Relaxed surfaces of HfY13Ge7Se7 (R3)

Miller indices refer to the conventional cell with roughly a = 10.8 Å, c = 20.2 Å. A slab's termination, or an adsorbate's site, needn't be the most stable one. Unless it was free, the lattice is the bulk crystal's, which may come from another functional.

A (3-1-24) slab (21 Ge, 3 Hf, 21 Se and 39 Y atoms), relaxed in RPBE with the first 28 atoms held:
84
Lattice="9.3159 0 0 -3.6244 26.0078 0 0 0 21.4262" pbc="T T F"
Y 3.824 1.887 10.611
Y 1.924 5.579 10.626
Y 0.097 9.305 10.592
Y -1.757 13.031 10.618
Ge 3.009 17.728 10.594
Y 3.866 20.495 10.63
Y 1.991 24.194 10.609
Se 6.751 0.959 10.664
Ge 1.065 2.768 10.686
Y 7.659 3.801 10.732
Se 4.796 4.702 10.681
Ge -0.791 6.559 10.664
Y 5.804 7.536 10.728
Ge 6.7 10.274 10.666
Y 3.973 11.225 10.729
Se 1.111 12.131 10.666
Ge 4.835 13.989 10.687
Y 2.121 14.957 10.715
Se -0.748 15.863 10.669
Y 5.72 16.737 10.65
Y 0.274 18.686 10.712
Se -2.588 19.571 10.676
Ge 1.139 21.442 10.672
Y -1.594 22.396 10.74
Se 4.901 23.386 10.674
Ge -0.778 25.179 10.696
Hf 0.332 0.165 10.835
Se 2.952 8.414 10.778
Ge 3.879 1.919 7.599
Ge 2.029 5.639 7.622
Ge 0.193 9.377 7.587
Ge -1.675 13.103 7.585
Ge 5.712 16.836 7.608
Ge 3.936 20.397 7.607
Ge 2.095 24.204 7.592
Se 7.578 3.752 7.682
Se 5.714 7.484 7.687
Se 3.868 11.206 7.689
Se 2.059 15.051 7.694
Se 0.271 18.598 7.686
Se -1.693 22.333 7.682
Y 6.571 0.936 7.831
Y 4.717 4.661 7.828
Y -0.706 6.604 7.849
Y 6.757 10.324 7.847
Y 1.021 12.121 7.814
Y -0.855 15.831 7.817
Y -2.659 19.522 7.841
Y 4.763 23.2 7.842
Se 0.112 0.034 7.88
Y 1.14 2.867 7.866
Y 2.873 8.379 7.871
Y 4.882 14.043 7.867
Y 1.208 21.435 7.858
Y -0.649 25.177 7.868
Hf 3.186 17.793 8.009
Hf 3.174 8.524 13.401
Y 2.925 17.667 13.445
Y 6.743 1.057 13.493
Y 1.001 2.859 13.493
Y 4.867 4.76 13.528
Y -0.865 6.548 13.48
Y 6.653 10.242 13.467
Y 1.19 12.153 13.513
Y 4.75 13.924 13.495
Y -0.655 15.896 13.521
Y -2.497 19.612 13.528
Y 1.079 21.39 13.488
Y 4.978 23.334 13.496
Y -0.76 25.108 13.506
Ge 0.13 0.083 13.597
Se 0.3 9.32 13.648
Se 3.885 1.948 13.682
Se 2.065 5.764 13.654
Se -1.663 13.055 13.677
Ge 2.028 14.897 13.737
Se 5.796 16.782 13.672
Ge 0.197 18.624 13.73
Se 3.961 20.511 13.651
Se 2.121 24.247 13.659
Ge 7.569 3.789 13.77
Ge 5.639 7.537 13.769
Ge 3.871 11.082 13.767
Ge -1.665 22.356 13.771

A (3-1-24) slab with H added as an adsorbate (21 Ge, 1 H, 3 Hf, 21 Se and 39 Y atoms), relaxed in RPBE with the first 56 atoms held:
85
Lattice="9.3159 0 0 -3.6244 26.0078 0 0 0 21.4262" pbc="T T F"
Ge 3.879 1.919 6.349
Ge 0.193 9.377 6.337
Ge -1.675 13.103 6.335
Ge 2.095 24.204 6.342
Se 7.578 3.752 6.432
Ge 2.029 5.639 6.372
Se 5.714 7.484 6.437
Se 3.868 11.206 6.439
Se 2.059 15.051 6.444
Ge 5.712 16.836 6.358
Se 0.271 18.598 6.436
Ge 3.936 20.397 6.357
Se -1.693 22.333 6.432
Se 0.112 0.034 6.63
Y 6.571 0.936 6.581
Y 1.14 2.867 6.616
Y 4.717 4.661 6.578
Y -0.706 6.604 6.599
Y 2.873 8.379 6.621
Y 6.757 10.324 6.597
Y 1.021 12.121 6.564
Y 4.882 14.043 6.617
Y -0.855 15.831 6.567
Y -2.659 19.522 6.591
Y 1.208 21.435 6.608
Y 4.763 23.2 6.592
Y -0.649 25.177 6.618
Hf 3.186 17.793 6.759
Y 0.097 9.305 9.342
Ge 3.009 17.728 9.344
Se 6.751 0.959 9.414
Y 3.824 1.887 9.361
Ge 1.065 2.768 9.436
Se 4.796 4.702 9.431
Y 1.924 5.579 9.376
Ge -0.791 6.559 9.414
Ge 6.7 10.274 9.416
Se 1.111 12.131 9.416
Y -1.757 13.031 9.368
Ge 4.835 13.989 9.437
Se -0.748 15.863 9.419
Y 5.72 16.737 9.4
Se -2.588 19.571 9.426
Y 3.866 20.495 9.38
Ge 1.139 21.442 9.422
Se 4.901 23.386 9.424
Y 1.991 24.194 9.359
Ge -0.778 25.179 9.446
Y 7.659 3.801 9.482
Y 5.804 7.536 9.478
Se 2.952 8.414 9.528
Y 3.973 11.225 9.479
Y 2.121 14.957 9.465
Y 0.274 18.686 9.462
Y -1.594 22.396 9.49
Hf 0.332 0.165 9.585
Y 6.745 1.061 12.246
Y 1.012 2.866 12.244
Y -0.833 6.557 12.241
Y 6.674 10.245 12.23
Y 4.766 13.937 12.248
Y 2.928 17.672 12.197
Y 1.081 21.394 12.239
Y 4.977 23.332 12.248
Ge 0.129 0.079 12.341
Y 4.875 4.766 12.289
Se 0.237 9.357 12.345
Y 1.204 12.147 12.273
Y -0.646 15.895 12.273
Y -2.494 19.613 12.28
Y -0.756 25.11 12.257
Se 3.887 1.943 12.43
Se 2.055 5.685 12.354
Hf 3.186 8.523 12.402
Se -1.652 13.069 12.42
Se 5.802 16.79 12.424
Se 3.962 20.513 12.399
Se 2.12 24.247 12.411
Ge 7.575 3.787 12.502
Ge 5.696 7.52 12.504
Ge 3.896 11.131 12.501
Ge 2.034 14.905 12.477
Ge 0.199 18.628 12.48
Ge -1.666 22.357 12.516
H 2.723 8.291 14.182

A (3-1-24) slab with H added as an adsorbate (21 Ge, 1 H, 3 Hf, 21 Se and 39 Y atoms), relaxed in RPBE with the first 56 atoms held:
85
Lattice="9.3159 0 0 -3.6244 26.0078 0 0 0 21.4262" pbc="T T F"
Ge 7.569 3.789 6.406
Ge 5.639 7.537 6.407
Ge 3.871 11.082 6.409
Ge 2.028 14.897 6.44
Ge 0.197 18.624 6.446
Ge -1.665 22.356 6.405
Se 3.885 1.948 6.494
Se 2.065 5.764 6.523
Se 0.3 9.32 6.528
Se -1.663 13.055 6.499
Se 5.796 16.782 6.504
Se 3.961 20.511 6.525
Se 2.121 24.247 6.517
Ge 0.13 0.083 6.579
Y 4.867 4.76 6.649
Y -2.497 19.612 6.649
Y 6.743 1.057 6.683
Y 1.001 2.859 6.683
Y -0.865 6.548 6.697
Y 6.653 10.242 6.709
Y 1.19 12.153 6.663
Y 4.75 13.924 6.681
Y -0.655 15.896 6.656
Y 2.925 17.667 6.731
Y 1.079 21.39 6.688
Y 4.978 23.334 6.68
Y -0.76 25.108 6.67
Hf 3.174 8.524 6.775
Hf 0.332 0.165 9.342
Y 7.659 3.801 9.444
Y 5.804 7.536 9.449
Se 2.952 8.414 9.398
Y 3.973 11.225 9.447
Y -1.594 22.396 9.436
Se 6.751 0.959 9.512
Ge 1.065 2.768 9.49
Se 4.796 4.702 9.495
Y 1.924 5.579 9.55
Ge -0.791 6.559 9.512
Ge 6.7 10.274 9.51
Se 1.111 12.131 9.51
Ge 4.835 13.989 9.489
Y 2.121 14.957 9.461
Se -0.748 15.863 9.508
Y 5.72 16.737 9.526
Y 0.274 18.686 9.464
Se -2.588 19.571 9.5
Y 3.866 20.495 9.546
Ge 1.139 21.442 9.505
Se 4.901 23.386 9.502
Ge -0.778 25.179 9.48
Y 3.824 1.887 9.565
Y 0.097 9.305 9.585
Y -1.757 13.031 9.558
Ge 3.009 17.728 9.582
Y 1.991 24.194 9.567
Hf 3.186 17.804 12.166
Se 0.111 0.032 12.298
Y 6.567 0.938 12.346
Y 1.135 2.859 12.309
Y 4.715 4.658 12.345
Y -0.704 6.608 12.313
Y 2.855 8.364 12.281
Y 6.669 10.337 12.326
Y 4.885 14.048 12.307
Y -2.658 19.526 12.337
Y 1.211 21.436 12.319
Y 4.763 23.201 12.335
Y -0.645 25.176 12.309
Y 1.053 12.215 12.357
Y -0.863 15.839 12.356
Se 7.581 3.764 12.502
Ge 2.028 5.626 12.547
Se 5.69 7.493 12.49
Se 3.844 11.21 12.506
Se 2.061 15.057 12.496
Se 0.278 18.594 12.49
Se -1.69 22.334 12.495
Ge 3.878 1.92 12.581
Ge 0.119 9.486 12.641
Ge -1.67 13.087 12.591
Ge 5.715 16.833 12.567
Ge 3.939 20.398 12.573
Ge 2.097 24.205 12.583
H 0.843 8.108 13.322
